Relaxed crystal structures

NaAgSb (F-43m), relaxed in r2SCAN:
{"group": "F-43m", "cell": {"a": 6.648}, "sites": [["Na", "4a", 0, 0, 0], ["Ag", "4c", 0.25, 0.25, 0.25], ["Sb", "4b", 0.5, 0.5, 0.5]]}

MgPdSb (P63mc), relaxed in r2SCAN:
{"group": "P6_3mc", "cell": {"a": 4.411, "c": 14.749}, "sites": [["Mg", "2b", "1/3", "2/3", 0.622], ["Mg", "2b", "1/3", "2/3", 0.871], ["Pd", "2a", 0, 0, 0.1847], ["Pd", "2b", "1/3", "2/3", 0.4365], ["Sb", "2a", 0, 0, 0.0016], ["Sb", "2b", "1/3", "2/3", 0.2514]]}
